Relaxed point defects in SrFSGe (R-3m)

Each is one defect in a periodic cell, named by the atoms that it adds and removes. Nearby atoms may have rearranged, and its site needn't be the most stable one. Unless it was free, the lattice is the bulk crystal's, which may come from another functional.

One Ge vacancy (F14Ge13S14Sr14, charge +2), relaxed in r2SCAN:
55
Lattice="-10.5043 -3.6388 0 -8.4034 7.2776 0 -2.1009 -1.2129 -11.7747" pbc="T T T"
F -16.801 0.001 -11.01
F -12.594 0.003 -11.011
F -8.401 0.003 -10.976
F -14.7 3.654 -11.002
F -10.636 -3.711 -10.913
F -4.05 -0.075 -10.907
F -10.492 3.799 -10.903
Sr -12.599 -2.333 -10.224
Sr -18.824 1.177 -10.219
Sr -14.697 1.219 -10.151
Sr -12.667 4.815 -10.222
Sr -8.395 -2.414 -10.128
Sr -10.49 1.213 -10.126
Sr -6.302 1.214 -10.125
S -10.525 -1.251 -8.512
S -14.67 -1.239 -8.514
S -6.243 -1.221 -8.512
S -16.84 2.425 -8.516
S -12.58 2.474 -8.515
S -8.41 2.474 -8.514
Ge -14.626 -1.182 -6.295
Ge -10.531 -1.223 -6.295
Ge -6.282 -1.236 -6.295
Ge -16.834 2.343 -6.299
Ge -8.393 2.428 -6.293
Ge -12.643 2.501 -6.3
S -10.483 6.072 -6.319
Ge -10.574 -3.69 -5.566
Ge -8.432 -0.029 -5.564
Ge -4.202 0.011 -5.552
Ge -12.595 0.062 -5.57
Ge -14.807 3.637 -5.56
Ge -10.529 3.69 -5.558
Ge -6.315 3.567 -5.548
S -10.527 -3.657 -3.372
S -12.577 -0.01 -3.358
S -8.387 -0.001 -3.352
S -4.179 0.001 -3.36
S -14.737 3.631 -3.354
S -10.495 3.703 -3.37
S -6.304 3.629 -3.337
Sr -8.421 -2.426 -1.704
Sr -14.678 1.192 -1.738
Sr -10.492 1.249 -1.742
Sr -6.299 1.211 -1.692
Sr -2.088 1.214 -1.698
Sr -12.638 4.843 -1.725
Sr -8.387 4.861 -1.69
F -10.504 -1.18 -0.886
F -16.785 2.415 -0.88
F -12.595 2.436 -0.87
F -10.527 6.048 -0.88
F -6.354 -1.241 -0.831
F -4.156 2.38 -0.825
F -8.399 2.479 -0.828

One Ge vacancy (F14Ge13S14Sr14, charge -2), loosely relaxed in r2SCAN:
55
Lattice="-10.5043 -3.6388 0 -8.4034 7.2776 0 -2.1009 -1.2129 -11.7747" pbc="T T T"
F -10.443 -3.614 -11.015
F -16.779 0.003 -10.981
F -12.607 0.04 -10.985
F -8.396 -0.008 -10.966
F -4.239 0.047 -10.973
F -14.719 3.634 -10.957
F -10.492 3.567 -10.978
Sr -12.601 -2.501 -10.059
Sr -8.39 -2.433 -10.103
Sr -18.96 1.235 -10.065
Sr -14.699 1.215 -10.107
Sr -10.504 1.199 -10.096
Sr -6.292 1.229 -10.082
Sr -12.504 4.912 -10.02
S -14.694 -1.186 -8.459
S -10.497 -1.22 -8.458
S -6.302 -1.216 -8.456
S -16.792 2.415 -8.461
S -12.603 2.424 -8.453
S -8.391 2.4 -8.46
S -10.436 6.079 -8.492
Ge -10.587 -1.379 -6.216
Ge -14.668 -1.251 -6.196
Ge -6.162 -1.156 -6.205
Ge -16.961 2.383 -6.222
Ge -8.463 2.434 -6.197
Ge -12.547 2.584 -6.215
Ge -10.984 -3.98 -5.595
Ge -8.403 -0.069 -5.554
Ge -3.776 -0.09 -5.555
Ge -12.604 0.071 -5.573
Ge -6.305 3.569 -5.587
Ge -14.781 3.683 -5.562
Ge -10.366 4.111 -5.584
S -10.586 -3.683 -3.346
S -12.609 0.011 -3.312
S -8.411 -0.006 -3.31
S -4.196 0.024 -3.277
S -6.312 3.644 -3.322
S -14.708 3.658 -3.309
S -10.499 3.67 -3.309
Sr -8.443 -2.447 -1.703
Sr -14.718 1.22 -1.685
Sr -10.507 1.239 -1.692
Sr -6.289 1.209 -1.691
Sr -2.11 1.216 -1.666
Sr -8.417 4.843 -1.67
Sr -12.583 4.882 -1.667
F -10.502 -1.225 -0.815
F -6.31 -1.208 -0.83
F -16.828 2.429 -0.82
F -12.609 2.433 -0.83
F -8.394 2.391 -0.818
F -4.226 2.447 -0.806
F -10.484 6.081 -0.744

One Ge vacancy (F14Ge13S14Sr14, charge +1, atomic moments summing to 0.6 μB), loosely relaxed in r2SCAN:
55
Lattice="-10.5043 -3.6388 0 -8.4034 7.2776 0 -2.1009 -1.2129 -11.7747" pbc="T T T"
F -16.81 0.003 -11.009
F -12.595 0.003 -11.016
F -8.396 -0.001 -10.989
F -14.701 3.65 -11.012
F -10.646 -3.715 -10.915
F -4.048 -0.08 -10.914
F -10.497 3.8 -10.915
Sr -12.603 -2.328 -10.208
Sr -18.829 1.17 -10.2
Sr -12.673 4.808 -10.212
Sr -8.392 -2.412 -10.122
Sr -14.702 1.218 -10.14
Sr -10.486 1.21 -10.121
Sr -6.305 1.213 -10.112
S -14.677 -1.232 -8.515
S -10.518 -1.247 -8.514
S -6.245 -1.222 -8.508
S -16.842 2.432 -8.512
S -12.581 2.462 -8.516
S -8.41 2.461 -8.507
Ge -6.255 -1.266 -6.271
Ge -10.532 -1.2 -6.281
Ge -14.684 -1.141 -6.278
Ge -16.875 2.416 -6.277
Ge -8.388 2.364 -6.266
Ge -12.622 2.456 -6.281
S -10.442 6.107 -6.295
Ge -10.576 -3.615 -5.577
Ge -8.375 -0.074 -5.58
Ge -4.178 0.044 -5.587
Ge -12.62 0.06 -5.58
Ge -14.767 3.613 -5.573
Ge -6.349 3.632 -5.575
Ge -10.495 3.651 -5.596
S -10.523 -3.649 -3.365
S -12.585 -0.012 -3.355
S -8.388 -0.01 -3.35
S -4.184 -0.001 -3.365
S -14.742 3.626 -3.351
S -10.498 3.683 -3.375
S -6.306 3.632 -3.344
Sr -10.493 1.248 -1.757
Sr -8.424 -2.43 -1.707
Sr -14.686 1.192 -1.743
Sr -6.294 1.207 -1.714
Sr -2.093 1.208 -1.707
Sr -12.63 4.84 -1.749
Sr -8.397 4.858 -1.709
F -10.506 -1.177 -0.875
F -16.787 2.409 -0.868
F -12.602 2.429 -0.862
F -10.531 6.045 -0.872
F -6.354 -1.246 -0.825
F -4.156 2.389 -0.817
F -8.394 2.474 -0.823

One Ge vacancy (F14Ge13S14Sr14, charge -1, atomic moments summing to 0.6 μB), loosely relaxed in r2SCAN:
55
Lattice="-10.5043 -3.6388 0 -8.4034 7.2776 0 -2.1009 -1.2129 -11.7747" pbc="T T T"
F -10.448 -3.607 -10.991
F -16.799 0.017 -10.965
F -12.603 0.024 -10.974
F -8.397 -0.003 -10.974
F -4.254 0.063 -10.987
F -14.711 3.638 -10.962
F -10.503 3.579 -10.963
Sr -12.608 -2.499 -10.064
Sr -8.386 -2.431 -10.115
Sr -14.697 1.226 -10.114
Sr -10.503 1.202 -10.094
Sr -6.311 1.243 -10.096
Sr -18.99 1.26 -10.023
Sr -12.513 4.927 -10.035
S -14.705 -1.184 -8.473
S -10.487 -1.222 -8.466
S -6.317 -1.198 -8.475
S -16.78 2.424 -8.46
S -12.6 2.435 -8.461
S -8.408 2.41 -8.443
S -10.49 6.113 -8.408
Ge -10.555 -1.343 -6.241
Ge -14.68 -1.185 -6.241
Ge -6.263 -1.234 -6.246
Ge -16.863 2.398 -6.23
Ge -8.49 2.39 -6.199
Ge -12.512 2.519 -6.232
Ge -10.701 -3.83 -5.587
Ge -8.415 -0.085 -5.553
Ge -4.084 -0.021 -5.615
Ge -6.338 3.584 -5.565
Ge -10.423 3.951 -5.555
Ge -12.581 0.06 -5.54
Ge -14.711 3.633 -5.528
S -4.177 -0.005 -3.36
S -10.536 -3.674 -3.337
S -12.612 0.008 -3.294
S -8.404 -0.016 -3.318
S -6.305 3.637 -3.318
S -14.704 3.656 -3.291
S -10.488 3.654 -3.306
Sr -8.42 -2.444 -1.673
Sr -14.72 1.224 -1.668
Sr -10.5 1.215 -1.673
Sr -6.288 1.204 -1.692
Sr -2.107 1.217 -1.678
Sr -8.402 4.838 -1.652
Sr -12.578 4.867 -1.669
F -10.505 -1.231 -0.817
F -6.284 -1.206 -0.845
F -16.827 2.425 -0.787
F -12.604 2.432 -0.832
F -8.382 2.383 -0.82
F -4.223 2.436 -0.828
F -10.495 6.085 -0.773

One interstitial Sr atom (F14Ge14S14Sr15, charge +2), loosely relaxed in r2SCAN:
57
Lattice="-10.5043 -3.6388 0 -8.4034 7.2776 0 -2.1009 -1.2129 -11.7747" pbc="T T T"
F -10.511 -3.622 -10.991
F -16.79 0.001 -10.997
F -12.603 0.007 -10.988
F -8.415 -0.001 -10.986
F -4.187 0.017 -10.98
F -10.495 3.655 -10.981
F -14.711 3.651 -10.807
Sr -12.596 -2.4 -10.152
Sr -18.89 1.21 -10.174
Sr -10.495 1.221 -10.155
Sr -6.304 1.221 -10.172
Sr -8.463 -2.4 -10.077
Sr -14.706 1.176 -10.094
Sr -12.561 4.888 -10.085
S -14.714 -1.237 -8.505
S -10.54 -1.173 -8.467
S -6.311 -1.184 -8.534
S -16.83 2.411 -8.511
S -12.59 2.422 -8.525
S -8.382 2.428 -8.526
S -10.436 6.097 -8.526
Ge -10.492 -1.227 -6.262
Ge -6.371 -1.179 -6.347
Ge -14.673 -1.057 -6.31
Ge -12.55 2.336 -6.337
Ge -8.256 2.318 -6.332
Ge -16.932 2.35 -6.314
Ge -10.426 6.119 -6.336
Ge -4.242 0.212 -5.662
Ge -14.886 3.508 -5.669
Ge -10.321 3.531 -5.677
Ge -10.533 -3.611 -5.536
Ge -12.573 -0.022 -5.543
Ge -8.454 -0.039 -5.547
Ge -6.313 3.624 -5.542
Sr -12.615 4.847 -4.456
S -14.831 3.58 -3.357
S -10.401 3.586 -3.365
S -10.539 -3.643 -3.328
S -12.61 0.035 -3.334
S -8.384 -0.004 -3.339
S -4.205 0.123 -3.35
S -6.31 3.638 -3.339
Sr -8.442 -2.42 -1.681
Sr -14.718 1.191 -1.685
Sr -10.49 1.197 -1.679
Sr -6.326 1.234 -1.674
Sr -2.091 1.249 -1.673
Sr -8.382 4.861 -1.674
Sr -12.613 4.861 -1.343
F -10.508 -1.203 -0.863
F -16.801 2.427 -0.873
F -8.41 2.438 -0.863
F -4.212 2.422 -0.869
F -6.272 -1.239 -0.809
F -12.603 2.482 -0.819
F -10.553 6.046 -0.806

One interstitial Sr atom (F14Ge14S14Sr15, charge +1, atomic moments summing to 0.5 μB), loosely relaxed in r2SCAN:
57
Lattice="-10.5043 -3.6388 0 -8.4034 7.2776 0 -2.1009 -1.2129 -11.7747" pbc="T T T"
F -10.505 -3.619 -11
F -16.791 0.009 -11.001
F -12.599 0.005 -10.99
F -8.41 -0.001 -10.992
F -4.191 0.024 -10.985
F -10.493 3.651 -10.983
F -14.705 3.651 -10.83
Sr -18.894 1.209 -10.154
Sr -6.301 1.229 -10.159
Sr -12.598 -2.402 -10.14
Sr -8.453 -2.403 -10.08
Sr -14.701 1.186 -10.086
Sr -10.489 1.222 -10.141
Sr -12.558 4.89 -10.073
S -14.71 -1.22 -8.496
S -10.528 -1.175 -8.473
S -6.311 -1.179 -8.535
S -16.822 2.419 -8.506
S -12.584 2.422 -8.522
S -8.374 2.421 -8.511
S -10.43 6.108 -8.524
Ge -10.497 -1.23 -6.257
Ge -6.383 -1.208 -6.335
Ge -14.726 -1.001 -6.291
Ge -12.525 2.28 -6.32
Ge -8.235 2.261 -6.303
Ge -16.968 2.392 -6.299
Ge -10.454 6.148 -6.31
Ge -4.296 0.28 -5.678
Ge -14.848 3.466 -5.686
Ge -10.279 3.486 -5.69
Ge -10.539 -3.58 -5.55
Ge -8.431 -0.081 -5.554
Ge -6.346 3.677 -5.557
Ge -12.586 -0.047 -5.548
Sr -12.572 4.865 -4.54
S -14.786 3.602 -3.357
S -10.545 -3.649 -3.329
S -12.614 0.025 -3.328
S -8.39 -0.01 -3.336
S -4.224 0.112 -3.343
S -10.412 3.571 -3.347
S -6.317 3.646 -3.342
Sr -8.438 -2.43 -1.694
Sr -14.718 1.203 -1.693
Sr -10.492 1.193 -1.684
Sr -6.325 1.233 -1.683
Sr -2.101 1.241 -1.682
Sr -8.394 4.856 -1.68
Sr -12.607 4.859 -1.383
F -10.51 -1.211 -0.855
F -16.808 2.425 -0.863
F -8.408 2.43 -0.85
F -4.216 2.432 -0.862
F -6.273 -1.242 -0.807
F -12.605 2.476 -0.81
F -10.551 6.049 -0.796

One interstitial Ge atom (F14Ge15S14Sr14, charge +4), loosely relaxed in r2SCAN:
57
Lattice="-10.5043 -3.6388 0 -8.4034 7.2776 0 -2.1009 -1.2129 -11.7747" pbc="T T T"
F -12.669 -0.095 -10.955
F -4.302 -0.106 -10.964
F -10.562 3.478 -10.975
F -8.546 -0.143 -10.898
F -16.86 -0.029 -10.897
F -14.836 3.52 -10.933
F -10.592 -3.775 -10.833
Sr -12.824 -2.49 -10.235
Sr -8.443 -2.511 -10.155
Sr -10.598 1.1 -10.156
Sr -8.486 4.634 -10.157
Sr -12.675 4.713 -10.203
Sr -14.768 1.127 -10.141
Sr -6.395 1.107 -10.08
S -6.32 -1.383 -8.505
S -10.521 6.028 -8.46
S -14.803 -1.248 -8.443
S -12.666 2.317 -8.45
S -8.503 2.279 -8.413
S -10.715 -1.633 -8.307
S -17.301 2.551 -8.108
Ge -10.836 -3.769 -7.469
Ge -6.132 -0.966 -6.35
Ge -14.588 -0.897 -6.268
Ge -12.423 2.678 -6.274
Ge -8.194 2.782 -6.261
Ge -10.392 -0.696 -6.198
Ge -10.575 6.216 -6.042
Ge -16.481 2.821 -5.836
Ge -8.195 0.343 -5.709
Ge -12.586 0.324 -5.483
Ge -4.2 0.359 -5.495
Ge -10.345 3.769 -5.493
Ge -14.391 3.97 -5.478
Ge -16.661 0.307 -5.425
Ge -9.615 -2.614 -4.822
S -8.638 -0.629 -3.645
S -10.741 -3.77 -3.352
S -4.352 -0.151 -3.355
S -12.681 -0.124 -3.334
S -6.372 3.431 -3.296
S -14.844 3.488 -3.334
S -10.571 3.479 -3.326
Sr -14.767 1.071 -1.656
Sr -10.572 1.057 -1.709
Sr -2.273 1.105 -1.672
Sr -12.692 4.693 -1.697
Sr -8.469 4.698 -1.695
Sr -6.399 1.04 -1.648
Sr -8.501 -2.653 -1.518
F -10.569 -1.328 -0.878
F -8.476 2.222 -0.885
F -10.598 5.934 -0.879
F -6.44 -1.341 -0.834
F -16.873 2.268 -0.825
F -12.626 2.285 -0.822
F -4.359 2.306 -0.781

One interstitial Ge atom (F14Ge15S14Sr14, charge -2), loosely relaxed in r2SCAN:
57
Lattice="-10.5043 -3.6388 0 -8.4034 7.2776 0 -2.1009 -1.2129 -11.7747" pbc="T T T"
F -4.216 -0.004 -11.112
F -16.787 0.012 -10.983
F -12.614 -0.012 -10.993
F -8.439 0.033 -10.953
F -14.659 3.608 -11.012
F -10.499 3.634 -11.013
F -10.493 -3.629 -10.913
Sr -6.293 1.212 -10.165
Sr -12.632 -2.442 -10.127
Sr -8.387 -2.422 -10.058
Sr -18.925 1.207 -10.069
Sr -14.694 1.212 -10.124
Sr -10.528 1.219 -10.093
Sr -12.581 4.866 -10.15
S -14.726 -1.223 -8.499
S -10.523 -1.216 -8.495
S -6.29 -1.188 -8.542
S -16.773 2.41 -8.482
S -12.617 2.421 -8.484
S -8.376 2.395 -8.507
S -10.498 6.1 -8.504
Ge -11.502 5.281 -6.605
Ge -5.796 -1.348 -6.333
Ge -14.867 -0.952 -6.27
Ge -8.266 2.311 -6.251
Ge -10.325 -1.075 -6.244
Ge -12.574 2.173 -6.227
Ge -16.804 2.635 -6.233
Ge -12.629 -0.159 -5.596
Ge -8.073 -0.091 -5.59
Ge -10.464 3.253 -5.642
Ge -14.58 3.56 -5.564
Ge -6.426 3.878 -5.585
Ge -10.443 -3.407 -5.532
Ge -4.205 0.407 -5.434
Ge -2.082 -0.581 -4.796
S -10.481 3.569 -3.387
S -10.109 -3.547 -3.252
S -12.657 -0.024 -3.345
S -8.423 0.014 -3.336
S -14.668 3.622 -3.316
S -6.295 3.658 -3.348
S -4.651 -0.035 -3.242
Sr -2.124 1.092 -1.906
Sr -8.39 4.898 -1.753
Sr -14.72 1.214 -1.696
Sr -10.529 1.174 -1.732
Sr -12.569 4.831 -1.736
Sr -8.278 -2.341 -1.607
Sr -6.423 1.307 -1.632
F -4.263 2.457 -0.857
F -10.492 6.028 -0.898
F -10.46 -1.193 -0.823
F -16.77 2.42 -0.772
F -12.602 2.402 -0.845
F -8.48 2.472 -0.811
F -6.252 -1.195 -0.731

One interstitial Ge atom (F14Ge15S14Sr14, charge -4), loosely relaxed in r2SCAN:
57
Lattice="-10.5043 -3.6388 0 -8.4034 7.2776 0 -2.1009 -1.2129 -11.7747" pbc="T T T"
F -14.705 3.574 -11.067
F -10.484 -3.662 -11.046
F -12.584 0.026 -10.978
F -8.463 -0.013 -10.978
F -16.775 0.093 -10.979
F -4.183 0.084 -10.967
F -10.43 3.593 -10.998
Sr -8.445 -2.471 -10.172
Sr -12.587 -2.388 -10.072
Sr -18.863 1.21 -10.12
Sr -14.692 1.228 -10.109
Sr -6.323 1.238 -10.064
Sr -12.577 4.832 -10.133
Sr -10.484 1.226 -10.043
S -6.347 -1.271 -8.691
S -10.457 6.06 -8.676
S -14.742 -1.165 -8.506
S -10.48 -1.224 -8.476
S -16.785 2.443 -8.494
S -12.605 2.425 -8.491
S -8.392 2.458 -8.467
Ge -2.448 -0.129 -6.654
Ge -6.218 -1.752 -6.453
Ge -14.372 -1.62 -6.279
Ge -10.325 -1.238 -6.179
Ge -17.006 2.107 -6.23
Ge -12.577 2.277 -6.203
Ge -8.471 2.32 -6.146
Ge -10.617 -3.646 -5.666
Ge -8.183 -0.103 -5.662
Ge -12.507 -0.114 -5.589
Ge -14.865 3.187 -5.628
Ge -6.211 3.347 -5.626
Ge -10.617 3.771 -5.553
Ge -12.372 5.637 -5.522
Ge -5.294 0.323 -4.727
S -10.56 -3.648 -3.352
S -14.721 3.614 -3.379
S -8.408 -0.074 -3.348
S -12.57 0.021 -3.31
S -6.27 3.66 -3.322
S -10.428 3.561 -3.241
S -4.063 0.213 -2.721
Sr -8.391 -2.467 -1.774
Sr -12.567 4.845 -1.787
Sr -14.688 1.226 -1.719
Sr -10.451 1.209 -1.712
Sr -6.371 1.264 -1.651
Sr -8.372 4.849 -1.731
Sr -12.432 -2.313 -1.592
F -6.373 -1.292 -0.852
F -10.382 -1.162 -0.775
F -16.789 2.416 -0.849
F -12.582 2.365 -0.832
F -8.427 2.431 -0.767
F -10.371 6.034 -0.77
F -4.259 2.635 -0.692

One interstitial Ge atom (F14Ge15S14Sr14, charge +1, atomic moments summing to 0.5 μB), loosely relaxed in r2SCAN:
57
Lattice="-10.5043 -3.6388 0 -8.4034 7.2776 0 -2.1009 -1.2129 -11.7747" pbc="T T T"
F -16.817 0.006 -10.951
F -4.192 -0.023 -11.006
F -14.668 3.666 -11.013
F -10.54 3.659 -11.01
F -10.528 -3.642 -10.915
F -8.379 -0.002 -10.922
F -12.608 0.052 -10.926
Sr -12.595 4.865 -10.41
Sr -12.602 -2.408 -10.104
Sr -8.389 -2.416 -10.106
Sr -18.921 1.206 -10.114
Sr -14.736 1.225 -10.134
Sr -10.501 1.23 -10.119
Sr -6.286 1.217 -10.107
S -14.684 -1.186 -8.483
S -10.493 -1.193 -8.476
S -16.826 2.437 -8.489
S -8.4 2.414 -8.485
S -6.128 -1.292 -8.427
S -12.638 2.542 -8.409
S -10.625 6.025 -8.399
Ge -12.51 4.735 -7.247
Ge -14.807 -1.24 -6.261
Ge -16.761 2.444 -6.262
Ge -8.385 2.476 -6.254
Ge -10.45 -1.143 -6.249
Ge -6.362 -1.242 -6.114
Ge -12.6 2.131 -6.103
Ge -10.362 6.212 -6.076
Ge -10.54 3.603 -5.587
Ge -6.339 3.693 -5.561
Ge -10.365 -3.493 -5.549
Ge -12.672 -0.23 -5.525
Ge -4.25 0.026 -5.512
Ge -8.437 0.115 -5.534
Ge -14.667 3.515 -5.512
S -10.537 3.633 -3.352
S -10.488 -3.602 -3.329
S -12.617 0.038 -3.32
S -8.417 0.007 -3.312
S -4.23 0.035 -3.293
S -14.764 3.627 -3.299
S -6.286 3.614 -3.341
Sr -8.388 4.845 -1.772
Sr -8.422 -2.41 -1.653
Sr -14.729 1.205 -1.668
Sr -10.508 1.234 -1.676
Sr -6.319 1.217 -1.658
Sr -2.1 1.258 -1.736
Sr -12.641 4.841 -1.748
F -10.501 6.071 -0.989
F -10.51 -1.179 -0.799
F -6.325 -1.218 -0.801
F -16.824 2.423 -0.815
F -12.627 2.42 -0.827
F -8.403 2.437 -0.815
F -4.209 2.429 -0.806

One interstitial Ge atom (F14Ge15S14Sr14, charge -1, atomic moments summing to 0.5 μB), loosely relaxed in r2SCAN:
57
Lattice="-10.5043 -3.6388 0 -8.4034 7.2776 0 -2.1009 -1.2129 -11.7747" pbc="T T T"
F -16.791 0.031 -10.983
F -12.6 0 -10.981
F -8.414 0.035 -10.969
F -4.22 0.018 -11.047
F -14.663 3.643 -11.005
F -10.498 3.636 -11.011
F -10.479 -3.61 -10.929
Sr -12.582 4.873 -10.163
Sr -12.618 -2.423 -10.107
Sr -8.378 -2.403 -10.084
Sr -18.911 1.222 -10.09
Sr -14.693 1.231 -10.125
Sr -10.509 1.223 -10.111
Sr -6.297 1.238 -10.139
S -14.711 -1.193 -8.507
S -10.502 -1.198 -8.484
S -6.293 -1.167 -8.514
S -16.779 2.434 -8.49
S -12.594 2.416 -8.483
S -8.394 2.422 -8.494
S -10.469 6.115 -8.505
Ge -11.726 5.179 -6.845
Ge -6.139 -1.253 -6.262
Ge -14.78 -1.081 -6.272
Ge -8.256 2.37 -6.255
Ge -10.403 -1.16 -6.244
Ge -12.538 2.217 -6.229
Ge -16.746 2.572 -6.247
Ge -12.618 -0.13 -5.57
Ge -8.268 -0.024 -5.572
Ge -10.429 3.382 -5.611
Ge -14.567 3.592 -5.569
Ge -6.316 3.801 -5.573
Ge -10.429 -3.515 -5.549
Ge -4.219 0.208 -5.538
Ge -10.438 6.363 -4.803
S -12.628 -0.01 -3.33
S -8.397 0.008 -3.327
S -4.421 0.048 -3.268
S -10.478 3.541 -3.349
S -14.677 3.649 -3.326
S -6.298 3.67 -3.334
S -10.266 -3.508 -3.246
Sr -2.096 1.192 -1.759
Sr -14.704 1.23 -1.697
Sr -10.509 1.174 -1.693
Sr -6.363 1.283 -1.658
Sr -12.576 4.855 -1.723
Sr -8.387 4.897 -1.729
Sr -8.304 -2.369 -1.622
F -10.491 6.063 -0.884
F -10.488 -1.206 -0.809
F -6.251 -1.185 -0.781
F -16.776 2.438 -0.799
F -12.594 2.425 -0.841
F -8.438 2.452 -0.825
F -4.218 2.46 -0.844

One interstitial Ge atom (F14Ge15S14Sr14, charge -3, atomic moments summing to 0.5 μB), relaxed in r2SCAN:
57
Lattice="-10.5043 -3.6388 0 -8.4034 7.2776 0 -2.1009 -1.2129 -11.7747" pbc="T T T"
F -10.436 -3.615 -11.025
F -16.772 -0.007 -10.962
F -12.59 -0.004 -10.989
F -8.396 -0.029 -10.97
F -4.207 -0.006 -10.984
F -14.688 3.621 -11.038
F -10.49 3.614 -10.978
Sr -12.577 -2.426 -10.123
Sr -8.371 -2.432 -10.102
Sr -18.842 1.193 -10.106
Sr -14.684 1.218 -10.107
Sr -10.482 1.198 -10.059
Sr -6.313 1.182 -10.058
Sr -12.586 4.833 -10.098
S -10.412 6.046 -8.656
S -14.712 -1.211 -8.533
S -10.499 -1.242 -8.459
S -6.242 -1.235 -8.477
S -16.769 2.427 -8.479
S -12.596 2.396 -8.467
S -8.39 2.435 -8.455
Ge -2.173 -0.284 -6.595
Ge -14.139 -1.94 -6.475
Ge -6.129 -1.406 -6.174
Ge -10.464 -1.038 -6.175
Ge -12.749 2.218 -6.198
Ge -16.973 2.311 -6.202
Ge -8.456 2.451 -6.149
Ge -8.342 0.031 -5.655
Ge -10.467 -3.427 -5.624
Ge -12.708 -0.149 -5.585
Ge -14.863 3.441 -5.574
Ge -6.221 3.525 -5.558
Ge -10.662 3.45 -5.53
Ge -12.057 5.417 -5.543
Ge -5.493 0.811 -5.04
S -10.573 -3.662 -3.357
S -8.408 -0.077 -3.344
S -12.638 -0.032 -3.322
S -4.127 0.132 -3.253
S -14.712 3.586 -3.316
S -10.433 3.487 -3.225
S -6.315 3.695 -3.244
Sr -12.575 4.86 -1.805
Sr -8.404 -2.469 -1.736
Sr -10.482 1.133 -1.696
Sr -14.702 1.186 -1.677
Sr -6.326 1.211 -1.7
Sr -2.087 1.225 -1.658
Sr -8.415 4.836 -1.699
F -10.487 -1.26 -0.811
F -6.297 -1.237 -0.845
F -16.812 2.423 -0.798
F -12.612 2.393 -0.813
F -8.393 2.379 -0.757
F -10.502 6.065 -0.814
F -4.21 2.451 -0.749

One interstitial S atom (F14Ge14S15Sr14, charge -2), loosely relaxed in r2SCAN:
57
Lattice="-10.5043 -3.6388 0 -8.4034 7.2776 0 -2.1009 -1.2129 -11.7747" pbc="T T T"
F -10.807 -3.431 -10.905
F -16.785 -0.359 -10.905
F -12.51 -0.019 -10.944
F -4.199 0.003 -10.924
F -8.436 0.089 -10.941
F -10.556 3.57 -10.937
F -14.393 3.811 -10.91
Sr -8.421 -2.494 -10.2
Sr -18.842 1.232 -10.189
Sr -14.762 1.26 -10.202
Sr -12.705 -2.33 -10.068
Sr -6.333 1.086 -10.074
Sr -10.502 1.21 -10.109
Sr -12.478 4.887 -10.077
S -6.291 -1.323 -8.464
S -10.484 -1.214 -8.458
S -12.616 2.403 -8.487
S -8.41 2.437 -8.459
S -14.808 -1.158 -8.445
S -16.813 2.43 -8.42
S -10.411 6.12 -8.45
Ge -12.597 2.427 -6.268
Ge -14.701 -1.207 -6.228
Ge -10.488 -1.211 -6.237
Ge -6.283 -1.227 -6.246
Ge -16.789 2.432 -6.224
Ge -8.39 2.433 -6.236
Ge -10.478 6.07 -6.228
Ge -8.408 -0.005 -5.552
Ge -14.724 3.632 -5.555
Ge -10.532 3.634 -5.55
Ge -10.513 -3.639 -5.513
Ge -12.623 0 -5.539
Ge -4.212 -0.003 -5.541
Ge -6.319 3.654 -5.527
S -14.708 3.638 -3.359
S -10.502 -3.619 -3.294
S -8.307 -0.058 -3.333
S -12.628 -0.001 -3.319
S -4.2 -0.009 -3.321
S -10.607 3.584 -3.33
S -6.318 3.752 -3.31
Sr -10.412 1.118 -1.71
Sr -2.111 1.215 -1.668
Sr -6.278 1.34 -1.706
Sr -8.538 4.813 -1.701
Sr -8.362 -2.481 -1.578
Sr -14.685 1.281 -1.58
Sr -12.68 4.841 -1.584
F -6.275 -0.854 -0.874
F -12.31 2.219 -0.874
F -17.131 2.258 -0.865
F -8.413 2.422 -0.854
F -10.604 -1.198 -0.837
F -4.179 2.332 -0.836
F -10.455 6.132 -0.839
S -14.712 3.639 -0.002

One interstitial S atom (F14Ge14S15Sr14, charge -4), loosely relaxed in r2SCAN:
57
Lattice="-10.5043 -3.6388 0 -8.4034 7.2776 0 -2.1009 -1.2129 -11.7747" pbc="T T T"
F -8.396 0.007 -11.098
F -10.507 -3.643 -11.046
F -16.803 0.021 -11.008
F -12.569 -0.014 -11.045
F -4.198 0.028 -10.965
F -10.472 3.659 -10.953
F -14.693 3.596 -10.947
Sr -8.452 -2.475 -10.135
Sr -12.593 -2.388 -10.098
Sr -18.885 1.246 -10.062
Sr -14.68 1.179 -10.089
Sr -10.412 1.185 -10.135
Sr -6.314 1.244 -10.131
Sr -12.597 4.867 -9.949
S -6.636 -1.048 -8.58
S -14.739 -1.254 -8.494
S -10.487 -1.21 -8.501
S -12.516 2.077 -8.521
S -16.72 2.429 -8.472
S -8.39 2.47 -8.481
S -10.237 6.259 -8.462
S -12.655 4.862 -7.138
Ge -6.251 -1.612 -6.349
Ge -12.414 2.626 -6.272
Ge -10.396 -1.173 -6.208
Ge -14.536 -1.101 -6.216
Ge -2.546 -0.93 -6.181
Ge -17.038 2.305 -6.197
Ge -8.365 2.353 -6.187
Ge -10.709 -3.575 -5.613
Ge -8.266 -0.072 -5.625
Ge -12.498 0.157 -5.615
Ge -6.284 3.552 -5.621
Ge -14.851 3.264 -5.547
Ge -10.319 3.87 -5.485
Ge -4.926 0.397 -5.335
S -10.5 -3.644 -3.297
S -12.607 -0.024 -3.318
S -8.406 -0.035 -3.32
S -14.671 3.658 -3.282
S -6.303 3.665 -3.327
S -4.097 -0.07 -3.217
S -10.467 3.612 -3.199
Sr -6.267 1.195 -1.788
Sr -8.401 -2.45 -1.745
Sr -14.692 1.216 -1.728
Sr -10.482 1.184 -1.732
Sr -2.074 1.205 -1.677
Sr -12.573 4.829 -1.653
Sr -8.393 4.868 -1.666
F -6.307 -1.262 -0.827
F -10.493 -1.22 -0.815
F -16.795 2.406 -0.804
F -12.599 2.383 -0.801
F -8.362 2.426 -0.838
F -4.182 2.46 -0.837
F -10.481 6.072 -0.728
